Relaxed structures from a DFT study of a free-standing (001) film of 4 cation layers cut from polar orthorhombic (Pca21) Hf0.5Zr0.5O2; polar axis c, Hf and Zr in alternate planes, with 2 H2O taken up on each face per 26 Å² cell, faces named by its polarization as cut

They can include metastable forms, forms that only their symmetry keeps from distorting, and reference structures, such as a clean host or a free molecule. Many lattices were held, and may come from another functional. Learned potentials proposed many of the starting structures, and made any amorphous part.

A film (8 H, 4 Hf, 20 O and 4 Zr atoms), relaxed in r2SCAN+rVV10:
36
Lattice="5.0381 0 0 -0.0016 5.2489 0 0 0 26.2" pbc="T T F"
H 2.167 4.716 7.012
H 2.367 1.641 7.419
O 2.385 0.073 7.725
O 2.472 2.602 7.674
H 3.977 0.52 7.801
H 1.528 2.983 7.847
O 4.688 1.063 8.221
O 0.313 3.69 8.309
Zr 3.941 2.76 9.315
Hf 1.067 0.048 9.361
O 2.517 1.291 10.334
O 2.462 3.936 10.325
O 5.037 1.527 10.666
O 4.985 4.158 10.767
Hf 3.637 0.154 11.722
Zr 1.352 2.733 11.738
O 2.351 1.359 12.929
O 2.699 3.997 12.908
O 4.812 0.719 13.273
O 0.275 3.322 13.343
Zr 3.689 2.391 14.312
Hf 1.344 5.001 14.265
O 2.626 0.832 15.421
O 2.372 3.471 15.439
O 0.084 4.54 15.794
O 4.877 1.891 15.895
Hf 3.86 0.35 16.987
Zr 1.087 3.048 17.005
O 2.148 4.734 17.908
O 2.816 2.077 17.976
H 1.456 0.128 18.176
O 4.624 3.979 18.213
O 0.315 1.325 18.301
H 3.896 3.325 18.323
H 2.44 1.736 18.794
H 5.029 1.496 19.188

A film (8 H, 4 Hf, 20 O and 4 Zr atoms), relaxed in r2SCAN+rVV10:
36
Lattice="5.0381 0 0 -0.0016 5.2489 0 0 0 26.2" pbc="T T F"
H 2.463 0.662 7.021
H 2.563 3.313 7.009
O 2.175 1.011 7.868
O 2.862 3.66 7.853
H 0.941 2.165 7.994
H 4.122 4.788 7.995
O 4.746 0.246 8.269
O 0.327 2.881 8.265
Zr 3.663 1.954 9.16
Hf 1.391 4.572 9.158
O 2.681 0.389 10.309
O 2.352 3.022 10.285
O 4.877 1.596 10.776
O 0.15 4.226 10.756
Hf 3.951 0.081 11.918
Zr 1.105 2.703 11.913
O 2.533 1.479 12.905
O 2.535 4.121 12.898
O 0.017 1.263 13.301
O 0.013 3.906 13.294
Hf 1.432 0.055 14.281
Zr 3.624 2.683 14.287
O 2.67 1.158 15.443
O 2.357 3.789 15.423
O 4.871 2.362 15.914
O 0.161 4.996 15.89
Hf 3.91 0.812 17.04
Zr 1.142 3.432 17.039
O 2.846 2.502 17.93
O 2.225 5.138 17.932
H 1.603 0.596 18.205
H 3.459 3.218 18.203
O 0.342 1.723 18.346
O 4.691 4.372 18.33
H 0.044 2.066 19.191
H 4.977 4.718 19.179

A film (8 H, 4 Hf, 20 O and 4 Zr atoms), relaxed in r2SCAN+rVV10:
36
Lattice="5.0381 0 0 -0.0016 5.2489 0 0 0 26.2" pbc="T T F"
H 2.538 0.685 6.993
H 0.114 0.561 7.421
O 2.17 0.928 7.847
H 3.67 4.199 7.834
O 2.913 3.576 7.92
H 1.034 2.195 7.985
O 4.761 0.217 8.232
O 0.361 2.844 8.275
Zr 3.65 1.946 9.169
Hf 1.452 4.501 9.159
O 2.713 0.355 10.292
O 2.339 2.973 10.333
O 4.851 1.616 10.801
O 0.162 4.242 10.753
Hf 3.953 0.081 11.926
Zr 1.085 2.706 11.942
O 2.521 1.474 12.913
O 2.526 4.124 12.911
O 0.007 1.271 13.323
O 5.035 3.919 13.308
Hf 1.425 0.059 14.294
Zr 3.609 2.685 14.299
O 2.341 3.79 15.436
O 2.661 1.162 15.455
O 4.855 2.374 15.93
O 0.152 5.007 15.907
Hf 3.9 0.822 17.056
Zr 1.126 3.442 17.056
O 2.832 2.513 17.944
O 2.212 5.149 17.944
H 1.592 0.607 18.219
H 3.443 3.229 18.218
O 4.678 4.384 18.348
O 0.328 1.735 18.365
H 0.025 2.082 19.207
H 4.966 4.734 19.195

A film (8 H, 4 Hf, 20 O and 4 Zr atoms), relaxed in r2SCAN+rVV10:
36
Lattice="5.0381 0 0 -0.0016 5.2489 0 0 0 26.2" pbc="T T F"
H 2.535 0.664 6.977
H 0.114 0.542 7.409
O 2.167 0.907 7.831
H 3.669 4.176 7.818
O 2.911 3.555 7.904
H 1.031 2.176 7.973
O 4.76 0.197 8.22
O 0.358 2.825 8.263
Hf 1.453 4.481 9.144
Zr 3.647 1.925 9.154
O 2.718 0.333 10.276
O 2.334 2.95 10.318
O 0.167 4.234 10.742
O 4.847 1.61 10.791
Hf 3.959 0.073 11.915
Zr 1.081 2.7 11.931
O 2.519 1.459 12.899
O 2.527 4.113 12.89
O 0.01 1.267 13.312
O -0.002 3.922 13.302
Hf 1.44 0.058 14.287
Zr 3.601 2.68 14.269
O 2.33 3.771 15.41
O 2.685 1.147 15.46
O 4.855 2.425 15.882
O 0.198 5.042 15.925
Zr 1.129 3.449 17.045
Hf 3.973 0.893 17.056
O 2.879 2.549 17.938
O 2.241 5.177 17.983
H 3.551 3.198 18.228
O 0.394 1.818 18.295
H 1.152 1.197 18.382
O 4.687 4.466 18.369
H 2.634 4.832 18.792
H 0.016 4.708 19.223

A film (8 H, 4 Hf, 20 O and 4 Zr atoms), relaxed in r2SCAN+rVV10:
36
Lattice="5.0381 0 0 -0.0016 5.2489 0 0 0 26.2" pbc="T T F"
H 2.435 0.56 6.995
H 2.534 3.211 6.981
O 2.148 0.909 7.841
O 2.835 3.557 7.823
H 0.912 2.066 7.971
H 4.098 4.687 7.969
O 4.721 0.146 8.244
O 0.299 2.783 8.243
Zr 3.633 1.852 9.133
Hf 1.368 4.472 9.131
O 2.663 0.286 10.283
O 2.323 2.921 10.256
O 0.133 4.14 10.735
O 4.851 1.51 10.753
Zr 1.079 2.616 11.89
Hf 3.933 5.245 11.896
O 2.512 1.388 12.873
O 2.519 4.026 12.871
O 5.036 1.187 13.283
O 5.03 3.826 13.272
Hf 1.422 5.22 14.242
Zr 3.592 2.602 14.267
O 2.667 1.06 15.405
O 2.313 3.693 15.414
O 0.147 4.968 15.838
O 4.806 2.321 15.923
Hf 3.891 0.739 17.02
Zr 1.051 3.429 17.033
O 2.165 5.096 17.909
O 2.809 2.448 17.967
H 1.481 0.496 18.173
O 0.328 1.718 18.338
O 4.619 4.375 18.264
H 3.879 3.734 18.36
H 2.417 2.102 18.777
H 5.027 1.891 19.219

A film (8 H, 4 Hf, 20 O and 4 Zr atoms), relaxed in r2SCAN+rVV10:
36
Lattice="5.0381 0 0 -0.0016 5.2489 0 0 0 26.3" pbc="T T F"
H 2.516 0.586 7.018
H 0.093 0.463 7.447
O 2.147 0.829 7.87
O 2.891 3.477 7.943
H 3.649 4.098 7.857
H 1.01 2.098 8.011
O 4.739 0.119 8.258
O 0.338 2.747 8.301
Zr 3.626 1.847 9.194
Hf 1.432 4.403 9.182
O 2.697 0.254 10.316
O 2.314 2.873 10.356
O 4.829 1.529 10.828
O 0.146 4.156 10.781
Zr 1.061 2.621 11.97
Hf 3.937 5.246 11.954
O 2.503 1.386 12.931
O 2.511 4.03 12.934
O 5.016 3.84 13.336
O 5.027 1.197 13.354
Zr 3.579 2.607 14.328
Hf 1.417 5.226 14.304
O 2.658 1.068 15.468
O 2.302 3.699 15.476
O 0.141 4.981 15.904
O 4.793 2.334 15.986
Hf 3.883 0.749 17.084
Zr 1.04 3.439 17.095
O 2.798 2.458 18.029
O 2.157 5.105 17.973
H 1.473 0.505 18.236
O 4.61 4.385 18.328
O 0.318 1.728 18.402
H 3.868 3.745 18.424
H 2.406 2.113 18.839
H 5.017 1.903 19.282

A film (8 H, 4 Hf, 20 O and 4 Zr atoms), relaxed in r2SCAN+rVV10:
36
Lattice="5.0381 0 0 -0.0016 5.2489 0 0 0 25.9" pbc="T T F"
H 2.443 0.614 7.033
H 2.542 3.267 7.021
O 2.158 0.963 7.881
O 2.844 3.611 7.864
H 0.922 2.121 8.013
H 4.108 4.741 8.012
O 4.731 0.199 8.288
O 0.31 2.837 8.286
Zr 3.643 1.906 9.173
Hf 1.379 4.526 9.174
O 2.672 0.341 10.326
O 2.334 2.975 10.299
O 4.861 1.563 10.792
O 0.141 4.191 10.776
Hf 3.949 0.051 11.938
Zr 1.086 2.673 11.933
O 2.522 1.442 12.924
O 2.527 4.085 12.915
O 0.009 1.242 13.32
O 0.003 3.886 13.314
Hf 1.444 0.037 14.294
Zr 3.596 2.664 14.3
O 2.652 1.149 15.491
O 2.358 3.781 15.47
O 4.834 2.38 15.905
O 0.179 5.012 15.881
Hf 3.964 0.805 17.058
Zr 1.075 3.426 17.057
O 2.856 2.536 18.024
O 2.21 5.175 18.023
O 0.354 1.756 18.297
O 4.676 4.403 18.291
H 1.039 1.048 18.373
H 4.003 3.682 18.364
H 2.582 2.187 18.879
H 2.491 4.823 18.874
